Relaxed structures from a DFT study of Si in place of Hf paired with a vacancy of O at the 180° domain wall on (010) in polar orthorhombic (Pca21) Hf0.5Zr0.5O2

They can include metastable forms and reference structures, such as a clean host or a free molecule. Learned potentials proposed many of the starting structures, and made any amorphous part.

The defect with the wall at one place (Hf27O111SiZr28), relaxed in r2SCAN+rVV10:
167
Lattice="5.0629 5.2509 0 -5.0629 5.2509 0 0.001 0.0001 35.2089" pbc="T T T"
O -1.275 1.39 0.229
O -3.823 6.523 0.231
O 1.24 6.521 0.236
O -1.276 6.641 0.232
Hf 0.016 2.819 1.163
Zr -2.518 5.091 1.167
Zr 2.546 5.09 1.169
Hf 0.016 8.07 1.163
O 1.893 3.285 2.114
O -0.63 4.573 2.143
O 1.893 8.536 2.113
O -0.629 9.825 2.142
O -0.621 1.947 2.889
O -3.165 5.912 2.913
O 1.899 5.911 2.914
O -0.62 7.199 2.889
Hf 0.028 0.187 3.864
Hf 0.028 5.438 3.864
Zr -2.504 7.717 3.857
Zr 2.558 7.717 3.857
O -1.234 3.875 4.819
O -3.781 4.022 4.816
O 1.282 4.022 4.816
O -1.234 9.126 4.818
O 1.283 1.397 5.24
O -1.233 6.499 5.237
O 3.83 6.499 5.237
O 1.283 6.648 5.24
Hf 0.022 2.809 6.189
Zr -2.509 5.09 6.196
Zr 2.554 5.09 6.196
Hf 0.022 8.06 6.189
O 1.888 3.285 7.142
O 1.888 8.536 7.143
O -0.631 4.567 7.167
O -0.631 9.818 7.167
O -0.644 1.944 7.914
O -3.186 5.904 7.942
O 1.878 5.904 7.942
O -0.644 7.195 7.913
Hf -0.004 0.189 8.891
Hf -0.004 5.439 8.891
Zr -2.537 7.708 8.884
Zr 2.526 7.709 8.885
O 1.217 3.888 9.82
O -1.299 4.007 9.824
O 3.764 4.007 9.824
O 1.216 9.139 9.821
O 1.245 1.381 10.269
O -1.27 6.514 10.27
O 3.792 6.513 10.271
O 1.245 6.632 10.269
Hf -0.05 2.81 11.199
Zr -2.58 5.082 11.204
Zr 2.483 5.081 11.203
Hf -0.05 8.063 11.199
O -1.927 3.279 12.155
O 3.137 3.28 12.156
O 0.596 4.562 12.181
O 0.597 9.812 12.186
O 0.574 1.937 12.924
O -1.941 5.908 12.943
O 3.12 5.907 12.947
O 0.579 7.184 12.921
Hf -0.085 0.173 13.902
Hf -0.083 5.426 13.895
Zr -2.618 7.715 13.894
Zr 2.446 7.711 13.89
O 1.174 3.861 14.872
O -1.346 4.025 14.863
O 3.722 4.028 14.871
O 1.169 9.101 14.877
O 1.173 1.219 15.266
O -1.349 1.404 15.273
O 1.169 6.476 15.27
O -1.342 6.657 15.258
Hf -0.088 2.796 16.238
Zr -2.603 5.081 16.229
Zr 2.446 5.092 16.247
Hf -0.077 8.027 16.239
O 3.185 3.329 17.224
O -1.895 3.317 17.253
O 0.638 4.527 17.262
O 0.671 9.745 17.285
O 0.584 1.908 17.896
O -1.879 5.952 17.9
O 0.609 7.176 17.945
O 3.141 5.961 17.961
Hf -0.14 5.383 18.932
Hf 4.917 5.364 18.883
Zr -2.625 7.691 18.904
Zr 2.407 7.733 18.968
O 3.691 4.036 19.911
O 1.176 3.783 19.983
O -1.379 4.053 19.967
O -3.871 6.293 20.079
O 1.153 6.331 20.243
O 1.158 8.968 20.172
O -1.357 6.714 20.269
O 3.687 6.651 20.384
Hf -0.067 2.741 21.287
Zr 2.473 5.052 21.275
Zr -2.724 5.191 21.441
Hf -0.045 7.867 21.42
O 1.279 1.673 22.384
O -1.633 3.399 22.441
O -1.654 8.716 22.359
O 0.923 4.268 22.474
O 0.783 9.628 22.718
O -1.388 6.111 22.772
O 1.191 6.864 22.767
Si 4.882 5.325 23.811
Zr -2.61 7.672 23.835
Hf 0.039 5.309 23.953
Zr 2.594 7.702 24.051
O -4.012 6.094 24.818
O 4.032 4.233 24.886
O -1.233 4.135 25.023
O 1.327 3.651 25.055
O 1.171 6.298 25.298
O -1.428 6.739 25.291
O 1.444 8.776 25.254
O -1.393 1.528 25.537
Zr -2.695 5.127 26.291
Zr 2.59 5.108 26.337
Hf -0.05 7.975 26.333
Hf -0.089 2.872 26.406
O -1.8 8.614 27.294
O 0.644 9.78 27.349
O -1.776 3.446 27.433
O 0.757 4.538 27.383
O 0.801 1.824 27.869
O -1.784 5.996 27.973
O 0.726 7.161 28.004
O 3.239 5.974 28.067
Hf -0.028 0.169 29.026
Hf -0.032 5.428 29.008
Zr -2.536 7.727 28.987
Zr 2.505 7.74 29.037
O 1.222 3.844 29.989
O 3.771 4.043 29.987
O -1.291 4.069 30.031
O 1.22 9.116 30.003
O -3.84 6.502 30.349
O -1.287 1.423 30.404
O 1.214 6.489 30.399
O -1.302 6.678 30.381
Hf -0.035 2.823 31.363
Zr -2.577 5.112 31.371
Zr 2.491 5.096 31.362
Hf -0.042 8.06 31.363
O -1.902 3.301 32.326
O 3.164 3.293 32.316
O 0.63 4.573 32.348
O 0.613 9.829 32.337
O 0.641 1.941 33.072
O -1.884 5.921 33.106
O 3.169 5.917 33.104
O 0.628 7.202 33.085
Hf -0.023 0.195 34.06
Hf -0.018 5.446 34.064
Zr -2.549 7.72 34.056
Zr 2.512 7.719 34.054
O -1.245 3.899 34.995
O -3.794 4.015 34.995
O 1.271 4.013 34.998
O -1.245 9.15 34.993

The defect with the wall at one place (Hf27O111SiZr28), relaxed in r2SCAN+rVV10:
167
Lattice="5.0629 5.2509 0 -5.0629 5.2509 0 0.001 0.0001 35.2089" pbc="T T T"
O -1.201 1.382 0.231
O -3.748 6.514 0.234
O 1.315 6.514 0.234
O -1.201 6.633 0.231
Hf 0.094 2.813 1.162
Zr -2.439 5.084 1.168
Zr 2.623 5.084 1.168
Hf 0.094 8.063 1.163
O -3.095 3.284 2.129
O 1.968 3.283 2.127
O -0.553 4.563 2.155
O -0.555 9.812 2.157
O -0.535 1.937 2.892
O -3.076 5.912 2.917
O 1.985 5.91 2.918
O -0.534 7.189 2.894
Hf 0.13 0.181 3.869
Hf 0.129 5.429 3.869
Zr -2.4 7.718 3.861
Zr 2.663 7.716 3.862
O -1.128 3.861 4.842
O -3.675 4.032 4.848
O 1.39 4.029 4.843
O -1.125 9.116 4.853
O -1.123 1.23 5.249
O -1.123 6.489 5.246
O -3.67 6.659 5.244
O 1.392 6.659 5.247
Hf 0.131 2.799 6.213
Zr -2.4 5.099 6.216
Zr 2.657 5.091 6.219
Hf 0.132 8.053 6.206
O -3.108 3.316 7.203
O 1.96 3.305 7.203
O -0.558 4.546 7.209
O -0.584 9.773 7.263
O -0.555 1.917 7.911
O -3.094 5.943 7.933
O 1.967 5.94 7.931
O -0.538 7.174 7.915
Hf 0.159 0.173 8.917
Hf 0.142 5.415 8.902
Zr -2.348 7.735 8.913
Zr 2.667 7.719 8.904
O -1.108 3.846 9.874
O -3.65 4.058 9.909
O 1.425 4.055 9.884
O -1.087 9.076 10.024
O -1.1 1.208 10.274
O -1.105 6.43 10.259
O -3.631 6.69 10.277
O 1.411 6.652 10.296
Hf 0.154 2.805 11.208
Zr -2.398 5.102 11.277
Zr 2.664 5.124 11.283
Hf 0.167 8.006 11.346
O -3.069 3.238 12.202
O 1.884 3.413 12.268
O -0.655 4.444 12.297
O -0.546 9.775 12.531
O -0.454 1.78 12.869
O -0.774 7.073 12.854
O -3.328 5.855 12.971
Si -4.855 5.458 13.744
Zr 2.792 7.566 13.796
Hf 0.143 5.426 13.873
Zr -2.498 7.687 13.945
O -4.049 4.278 14.801
O 1.285 4.103 14.91
O 4.032 6.028 14.881
O -1.299 3.652 14.989
O 1.457 6.725 15.142
O -1.113 6.286 15.246
O -1.4 8.762 15.172
O 1.369 1.502 15.332
Zr -2.562 5.089 16.195
Zr 2.719 5.068 16.236
Hf 0.09 7.976 16.236
Hf 0.113 2.851 16.31
O -3.215 3.339 17.184
O 1.808 3.395 17.33
O -0.719 4.507 17.307
O -0.636 9.728 17.306
O -0.757 1.805 17.793
O -3.215 5.964 17.937
O 1.816 5.978 17.884
O -0.675 7.142 17.924
Hf 0.075 0.156 18.939
Hf 0.068 5.408 18.918
Zr -2.451 7.714 18.945
Zr 2.582 7.716 18.892
O -1.181 3.822 19.919
O -3.724 4.03 19.902
O 1.337 4.049 19.942
O -1.178 9.092 19.938
O -1.175 1.231 20.269
O 1.34 1.405 20.315
O -1.169 6.465 20.317
O 1.351 6.665 20.298
Hf 0.084 2.804 21.281
Zr -2.445 5.078 21.285
Zr 2.621 5.096 21.286
Hf 0.088 8.042 21.283
O -3.124 3.282 22.245
O 1.941 3.289 22.253
O -0.586 4.554 22.276
O -0.57 9.812 22.267
O -0.595 1.927 22.996
O -3.125 5.906 23.03
O 1.93 5.908 23.031
O -0.585 7.185 23.008
Hf 0.07 0.182 23.984
Hf 0.067 5.433 23.988
Zr -2.464 7.708 23.979
Zr 2.598 7.706 23.981
O 1.296 3.89 24.932
O -1.22 4 24.934
O 3.844 4.002 24.932
O 1.296 9.14 24.93
O -1.19 1.261 25.372
O 1.325 1.38 25.369
O -1.19 6.51 25.376
O 1.325 6.63 25.372
Hf 0.035 2.809 26.306
Zr -2.496 5.082 26.312
Zr 2.568 5.082 26.311
Hf 0.034 8.06 26.305
O -1.838 3.279 27.267
O -4.38 4.562 27.294
O 0.684 4.561 27.296
O -1.838 8.53 27.266
O 0.674 1.938 28.037
O 0.673 7.189 28.038
O -1.846 5.905 28.063
O 3.217 5.906 28.062
Hf 0.02 0.179 29.013
Hf 0.02 5.43 29.013
Zr -2.511 7.711 29.006
Zr 2.551 7.711 29.006
O 1.282 3.867 29.98
O -1.234 4.019 29.978
O 3.829 4.019 29.977
O 1.282 9.119 29.98
O -1.238 1.395 30.395
O -3.784 6.492 30.393
O 1.278 6.492 30.393
O -1.238 6.646 30.395
Hf 0.025 2.804 31.348
Hf 0.025 8.055 31.348
Zr -2.507 5.088 31.355
Zr 2.556 5.088 31.355
O -1.835 3.284 32.31
O -4.379 4.561 32.335
O 0.684 4.561 32.335
O -1.835 8.536 32.31
O 0.695 1.94 33.077
O -1.827 5.904 33.106
O 3.236 5.904 33.106
O 0.695 7.191 33.077
Zr -2.479 7.708 34.049
Zr 2.584 7.708 34.049
Hf 0.051 0.187 34.055
Hf 0.051 5.438 34.055
O -1.172 3.89 34.996
O -3.719 4.006 35
O 1.344 4.006 34.999
O -1.172 9.141 34.997

The defect with the wall at one place (Hf27O111SiZr28), relaxed in r2SCAN+rVV10:
167
Lattice="5.0629 5.2509 0 -5.0629 5.2509 0 0.001 0.0001 35.2089" pbc="T T T"
O -1.29 1.386 0.225
O -3.837 6.518 0.228
O 1.226 6.518 0.228
O -1.29 6.637 0.226
Hf 0.002 2.816 1.157
Zr -2.531 5.087 1.162
Zr 2.532 5.087 1.162
Hf 0.002 8.067 1.157
O 1.879 3.281 2.108
O -0.643 4.57 2.136
O 1.879 8.532 2.108
O -0.643 9.821 2.135
O -0.634 1.944 2.883
O -3.179 5.908 2.907
O 1.884 5.907 2.908
O -0.634 7.195 2.883
Hf 0.014 0.183 3.858
Hf 0.014 5.434 3.858
Zr -2.518 7.713 3.85
Zr 2.545 7.713 3.851
O -1.247 3.871 4.813
O -3.794 4.019 4.81
O 1.268 4.018 4.811
O -1.248 9.122 4.812
O 1.27 1.394 5.233
O -1.247 6.495 5.23
O 3.816 6.495 5.231
O 1.27 6.645 5.234
Hf 0.009 2.804 6.184
Zr -2.523 5.088 6.19
Zr 2.541 5.086 6.189
Hf 0.009 8.057 6.183
O 1.872 3.282 7.139
O 1.873 8.534 7.138
O -0.646 4.563 7.16
O -0.646 9.815 7.162
O -0.661 1.94 7.908
O -3.2 5.901 7.936
O 1.863 5.902 7.934
O -0.657 7.192 7.904
Hf -0.018 0.185 8.887
Hf -0.015 5.435 8.88
Zr -2.55 7.708 8.882
Zr 2.51 7.703 8.877
O 1.204 3.888 9.821
O -1.316 4.004 9.817
O 3.753 4.007 9.824
O 1.199 9.131 9.824
O 1.233 1.374 10.262
O -1.279 6.513 10.254
O 3.777 6.513 10.268
O 1.232 6.624 10.263
Hf -0.069 2.807 11.198
Zr -2.582 5.072 11.189
Zr 2.466 5.083 11.206
Hf -0.058 8.041 11.199
O -1.927 3.294 12.186
O 3.153 3.303 12.158
O 0.61 4.554 12.198
O 0.639 9.775 12.217
O 0.541 1.936 12.892
O -1.915 5.931 12.89
O 3.107 5.941 12.948
O 0.573 7.203 12.933
Hf 4.915 5.373 13.848
Hf -0.143 5.392 13.895
Zr -2.628 7.687 13.868
Zr 2.406 7.729 13.932
O 1.179 3.795 14.937
O -1.376 4.044 14.918
O 3.695 4.027 14.866
O -3.875 6.304 15.049
O 1.16 8.981 15.127
O 1.152 6.341 15.21
O -1.36 6.709 15.24
O 3.687 6.644 15.352
Hf -0.065 2.745 16.244
Zr 2.474 5.05 16.23
Zr -2.724 5.195 16.404
Hf -0.042 7.877 16.377
O -1.656 8.718 17.317
O 1.276 1.68 17.35
O -1.637 3.397 17.395
O 0.917 4.277 17.426
O -1.397 6.106 17.741
O 1.179 6.875 17.735
O 0.779 9.635 17.675
Si 4.88 5.329 18.774
Zr -2.606 7.672 18.798
Hf 0.041 5.312 18.915
Zr 2.596 7.703 19.009
O 4.033 4.232 19.846
O -4.013 6.097 19.783
O 1.329 3.654 20.012
O -1.23 4.133 19.982
O 1.446 8.778 20.212
O 1.173 6.298 20.261
O -1.425 6.739 20.254
O -1.393 1.528 20.497
Zr -2.692 5.126 21.252
Zr 2.592 5.108 21.298
Hf -0.046 7.975 21.294
Hf -0.085 2.869 21.364
O 0.763 4.534 22.346
O -1.794 8.615 22.256
O 0.652 9.775 22.314
O -1.77 3.446 22.395
O 0.804 1.82 22.826
O -1.781 5.996 22.931
O 3.243 5.974 23.026
O 0.729 7.157 22.963
Zr -2.537 7.728 23.946
Hf -0.028 0.166 23.986
Hf -0.033 5.424 23.967
Zr 2.505 7.741 23.996
O 1.221 3.838 24.956
O 3.771 4.048 24.955
O -1.292 4.073 24.999
O 1.219 9.109 24.971
O -3.84 6.494 25.305
O -1.302 6.685 25.337
O -1.287 1.43 25.361
O 1.213 6.479 25.355
Hf -0.032 2.818 26.328
Zr -2.575 5.116 26.335
Zr 2.493 5.1 26.326
Hf -0.039 8.054 26.327
O -1.87 3.318 27.313
O 0.661 4.553 27.335
O -1.869 8.561 27.302
O 0.645 9.808 27.324
O 0.663 1.918 28.012
O -1.861 5.942 28.045
O 3.191 5.938 28.044
O 0.648 7.18 28.026
Hf -0.041 0.184 29.022
Hf -0.036 5.435 29.026
Zr -2.568 7.728 29.017
Zr 2.492 7.727 29.015
O 1.214 3.868 29.99
O -1.302 4.038 29.989
O 3.76 4.037 29.986
O 1.213 9.122 29.987
O -1.304 1.407 30.394
O -3.851 6.499 30.392
O 1.212 6.497 30.397
O -1.305 6.659 30.397
Hf -0.049 2.813 31.356
Zr -2.58 5.096 31.361
Zr 2.483 5.095 31.362
Hf -0.048 8.064 31.355
O -1.916 3.288 32.309
O 3.148 3.288 32.309
O 0.605 4.571 32.336
O 0.604 9.823 32.334
O 0.613 1.946 33.077
O -1.909 5.911 33.105
O 3.154 5.912 33.105
O 0.612 7.197 33.078
Zr -2.565 7.714 34.049
Zr 2.498 7.714 34.049
Hf -0.035 0.192 34.056
Hf -0.035 5.443 34.056
O -1.26 3.894 34.987
O -3.807 4.011 34.99
O 1.256 4.01 34.99
O -1.26 9.145 34.987

The defect with the wall at one place (Hf27O111SiZr28), relaxed in r2SCAN+rVV10:
167
Lattice="5.0629 5.2509 0 -5.0629 5.2509 0 0.001 0.0001 35.2089" pbc="T T T"
O -1.28 1.379 0.226
O -3.828 6.51 0.229
O 1.235 6.51 0.229
O -1.28 6.63 0.226
Hf 0.012 2.808 1.157
Zr -2.52 5.081 1.162
Zr 2.542 5.081 1.162
Hf 0.012 8.059 1.157
O 1.885 3.279 2.12
O -0.637 4.56 2.148
O 1.885 8.53 2.12
O -0.637 9.811 2.148
O -0.622 1.937 2.888
O -3.165 5.906 2.913
O 1.898 5.906 2.914
O -0.622 7.188 2.888
Hf 0.035 0.178 3.862
Hf 0.035 5.429 3.862
Zr -2.496 7.712 3.855
Zr 2.567 7.712 3.855
O -1.226 3.863 4.836
O -3.772 4.023 4.833
O 1.29 4.023 4.834
O -1.226 9.114 4.835
O 1.294 1.401 5.242
O -1.222 6.485 5.24
O 3.841 6.485 5.24
O 1.294 6.652 5.243
Hf 0.03 2.8 6.199
Zr -2.502 5.091 6.205
Zr 2.562 5.091 6.206
Hf 0.029 8.051 6.199
O 1.866 3.299 7.181
O -0.655 4.542 7.21
O 1.866 8.551 7.183
O -0.652 9.796 7.208
O -0.65 1.92 7.909
O -3.193 5.922 7.935
O 1.87 5.921 7.936
O -0.651 7.172 7.907
Hf 0.031 0.177 8.905
Hf 0.03 5.427 8.903
Zr -2.503 7.716 8.896
Zr 2.564 7.717 8.896
O -1.228 3.859 9.88
O -3.771 4.029 9.882
O 1.286 4.026 9.875
O -1.228 9.115 9.873
O 1.293 1.402 10.284
O -1.223 6.49 10.278
O 3.841 6.49 10.285
O 1.294 6.657 10.282
Hf 0.032 2.804 11.249
Zr -2.496 5.094 11.249
Zr 2.56 5.09 11.244
Hf 0.03 8.06 11.235
O 1.892 3.284 12.203
O -0.623 4.564 12.222
O 1.87 8.552 12.233
O -0.633 9.816 12.227
O -0.649 1.943 12.986
O -3.182 5.903 12.995
O 1.884 5.918 12.983
O -0.643 7.194 12.957
Hf 0.008 0.188 13.943
Hf 0.013 5.453 13.942
Zr -2.51 7.714 13.941
Zr 2.521 7.71 13.952
O 1.245 3.911 14.879
O -1.297 4.023 14.87
O 3.778 4.02 14.893
O 1.204 9.144 14.977
O 1.266 1.381 15.307
O -1.244 6.525 15.323
O 1.265 6.625 15.315
O 3.809 6.51 15.358
Hf -0.034 2.824 16.22
Zr -2.567 5.091 16.271
Zr 2.532 5.08 16.27
Hf -0.025 8.057 16.338
O -1.865 3.284 17.21
O 3.171 3.289 17.211
O 0.734 4.491 17.284
O 0.596 9.816 17.48
O 0.544 1.856 17.885
O -1.779 5.929 17.894
O 0.779 7.098 17.915
Si -0.221 0.254 18.71
Hf -0.034 5.386 18.936
Zr -2.694 7.605 18.857
Zr 2.555 7.676 18.97
O 4.032 4.237 19.798
O -1.249 4.077 19.917
O -4.008 6.062 19.9
O 1.301 3.705 19.965
O 1.43 8.782 20.155
O 1.184 6.301 20.28
O -1.414 6.713 20.261
O -1.353 1.496 20.391
Zr -2.682 5.076 21.24
Zr 2.611 5.084 21.238
Hf -0.075 2.841 21.326
Hf -0.037 7.988 21.259
O -1.812 8.586 22.217
O -1.772 3.389 22.343
O 0.749 4.508 22.313
O 0.665 9.738 22.314
O 0.788 1.812 22.824
O -1.803 5.955 22.935
O 0.709 7.144 22.948
O 3.253 5.957 22.976
Hf -0.03 5.404 23.935
Zr -2.537 7.706 23.921
Hf -0.027 0.154 23.965
Zr 2.498 7.714 23.966
O 1.227 3.819 24.94
O 3.773 4.029 24.931
O -1.289 4.045 24.97
O 1.225 9.09 24.959
O -1.292 1.409 25.336
O -3.841 6.475 25.295
O 1.216 6.458 25.332
O -1.301 6.665 25.325
Hf -0.03 2.798 26.304
Zr -2.567 5.096 26.311
Zr 2.496 5.08 26.305
Hf -0.035 8.035 26.306
O -1.861 3.302 27.297
O 0.665 4.533 27.32
O -1.86 8.547 27.288
O 0.653 9.789 27.312
O 0.665 1.905 27.999
O -1.858 5.924 28.032
O 3.197 5.921 28.029
O 0.655 7.162 28.009
Hf -0.035 0.169 29.003
Hf -0.032 5.419 29.008
Zr -2.564 7.712 28.999
Zr 2.497 7.712 28.997
O 1.222 3.853 29.983
O -1.294 4.025 29.982
O 3.768 4.024 29.979
O 1.221 9.106 29.981
O -1.3 1.396 30.384
O -3.848 6.483 30.382
O 1.215 6.482 30.386
O -1.3 6.647 30.386
Hf -0.041 2.799 31.344
Hf -0.04 8.05 31.344
Zr -2.573 5.085 31.35
Zr 2.491 5.084 31.351
O -1.903 3.28 32.308
O 3.161 3.28 32.308
O 0.617 4.557 32.334
O 0.616 9.809 32.333
O 0.625 1.934 33.072
O -1.898 5.901 33.101
O 3.166 5.902 33.1
O 0.625 7.186 33.073
Hf -0.024 0.182 34.049
Hf -0.024 5.433 34.049
Zr -2.554 7.705 34.043
Zr 2.508 7.705 34.043
O -1.25 3.887 34.992
O -3.797 4.001 34.995
O 1.266 4.001 34.995
O -1.25 9.138 34.992

The defect with the wall at one place (Hf27O111SiZr28), relaxed in r2SCAN+rVV10:
167
Lattice="5.0629 5.2509 0 -5.0629 5.2509 0 0.001 0.0001 35.2089" pbc="T T T"
O -1.231 1.375 0.22
O -3.778 6.506 0.221
O 1.285 6.506 0.221
O -1.231 6.626 0.22
Hf 0.068 2.804 1.152
Zr -2.465 5.074 1.156
Zr 2.598 5.074 1.156
Hf 0.068 8.055 1.152
O -3.116 3.272 2.116
O 1.947 3.272 2.116
O -0.576 4.553 2.146
O -0.576 9.803 2.146
O -0.55 1.924 2.882
O -3.095 5.901 2.907
O 1.968 5.901 2.906
O -0.55 7.175 2.883
Hf 0.117 0.166 3.86
Hf 0.117 5.417 3.86
Zr -2.413 7.705 3.851
Zr 2.649 7.704 3.851
O -1.135 3.848 4.836
O -3.682 4.014 4.835
O 1.381 4.015 4.834
O -1.134 9.099 4.837
O -1.132 1.221 5.237
O -1.131 6.473 5.238
O -3.678 6.641 5.239
O 1.385 6.641 5.239
Hf 0.128 2.787 6.201
Zr -2.403 5.077 6.206
Zr 2.659 5.077 6.207
Hf 0.128 8.038 6.202
O -3.095 3.286 7.189
O 1.968 3.285 7.187
O -0.551 4.529 7.213
O -0.555 9.777 7.217
O -0.539 1.9 7.907
O -3.08 5.913 7.933
O 1.982 5.911 7.934
O -0.537 7.151 7.91
Hf -4.905 5.407 8.906
Hf 0.156 5.404 8.908
Zr -2.372 7.703 8.898
Zr 2.689 7.703 8.9
O -1.091 3.834 9.887
O -3.641 4.02 9.89
O 1.426 4.014 9.888
O -1.09 9.087 9.899
O -1.087 1.206 10.283
O -1.087 6.464 10.283
O -3.633 6.643 10.281
O 1.429 6.638 10.284
Hf 0.172 2.778 11.255
Zr -2.36 5.078 11.263
Zr 2.702 5.065 11.256
Hf 0.174 8.029 11.253
O -3.043 3.279 12.225
O 2.007 3.28 12.248
O -0.507 4.528 12.251
O -0.531 9.755 12.299
O -0.51 1.885 12.95
O -3.043 5.918 12.985
O 2.022 5.906 12.981
O -0.484 7.155 12.965
Hf 0.203 5.385 13.947
Zr 2.716 7.683 13.936
Hf -4.869 5.407 13.965
Zr -2.309 7.722 13.97
O -1.041 3.807 14.896
O -3.6 3.995 14.885
O 1.467 4.013 14.936
O -1.041 9.085 15.062
O -1.049 1.209 15.345
O -1.041 6.434 15.305
O -3.591 6.64 15.327
O 1.466 6.604 15.355
Zr -2.307 5.033 16.207
Hf 0.199 2.761 16.317
Zr 2.71 5.128 16.336
Hf 0.244 8.013 16.378
O -2.901 3.193 17.167
O 2.042 3.343 17.246
O -0.478 4.49 17.256
O -0.256 9.83 17.448
O -3.025 5.849 17.959
O -0.623 7.163 17.983
O -0.343 1.712 18.072
Si -4.522 5.483 18.655
Hf -0.043 5.441 18.994
Zr 2.593 7.631 18.991
Zr -2.505 7.772 19.009
O 1.135 9.279 19.664
O 1.174 3.866 19.889
O -1.332 4.023 19.878
O 3.685 3.968 19.943
O 1.111 1.237 20.102
O 1.187 6.676 20.214
O -1.333 6.54 20.368
O 3.662 6.613 20.464
Hf -0.097 2.769 21.23
Hf -0.074 8.147 21.194
Zr -2.615 5.095 21.266
Zr 2.482 5.094 21.251
O -1.943 3.325 22.215
O 0.583 4.559 22.221
O 0.612 9.813 22.217
O 3.177 3.318 22.262
O 0.631 1.907 22.908
O 0.594 7.188 22.924
O -1.941 5.919 22.999
O 3.129 5.91 23.028
Hf -0.071 5.441 23.92
Zr 2.444 7.713 23.936
Hf -0.078 0.182 23.955
Zr -2.593 7.723 23.953
O 1.19 3.864 24.915
O -1.324 4.035 24.916
O 3.743 4.037 24.942
O 1.185 9.121 24.916
O 1.181 1.237 25.314
O -1.323 1.415 25.326
O 1.185 6.492 25.315
O -1.327 6.667 25.328
Hf -0.059 2.809 26.287
Zr -2.586 5.099 26.289
Zr 2.469 5.103 26.296
Hf -0.057 8.056 26.294
O -1.887 3.308 27.269
O 3.176 3.309 27.276
O 0.635 4.548 27.296
O 0.64 9.796 27.298
O 0.64 1.925 27.993
O -1.877 5.926 28.018
O 3.185 5.927 28.021
O 0.643 7.174 27.996
Hf -0.036 0.179 28.993
Hf -0.037 5.43 28.996
Zr -2.568 7.716 28.987
Zr 2.496 7.718 28.988
O 1.226 3.862 29.969
O -1.29 4.028 29.967
O 3.774 4.028 29.968
O 1.227 9.113 29.969
O -1.294 1.403 30.373
O -3.841 6.486 30.37
O 1.223 6.487 30.371
O -1.294 6.652 30.373
Hf -0.026 2.801 31.337
Zr -2.559 5.089 31.342
Zr 2.505 5.09 31.342
Hf -0.026 8.052 31.336
O -1.878 3.285 32.299
O 0.642 4.556 32.324
O -1.878 8.536 32.299
O 0.643 9.807 32.325
O 0.66 1.935 33.061
O -1.861 5.901 33.091
O 3.202 5.902 33.09
O 0.66 7.186 33.062
Hf 0.017 0.182 34.045
Hf 0.017 5.433 34.044
Zr -2.512 7.702 34.037
Zr 2.551 7.702 34.037
O -1.201 3.883 34.985
O -3.749 3.999 34.988
O 1.314 3.999 34.988
O -1.201 9.134 34.985
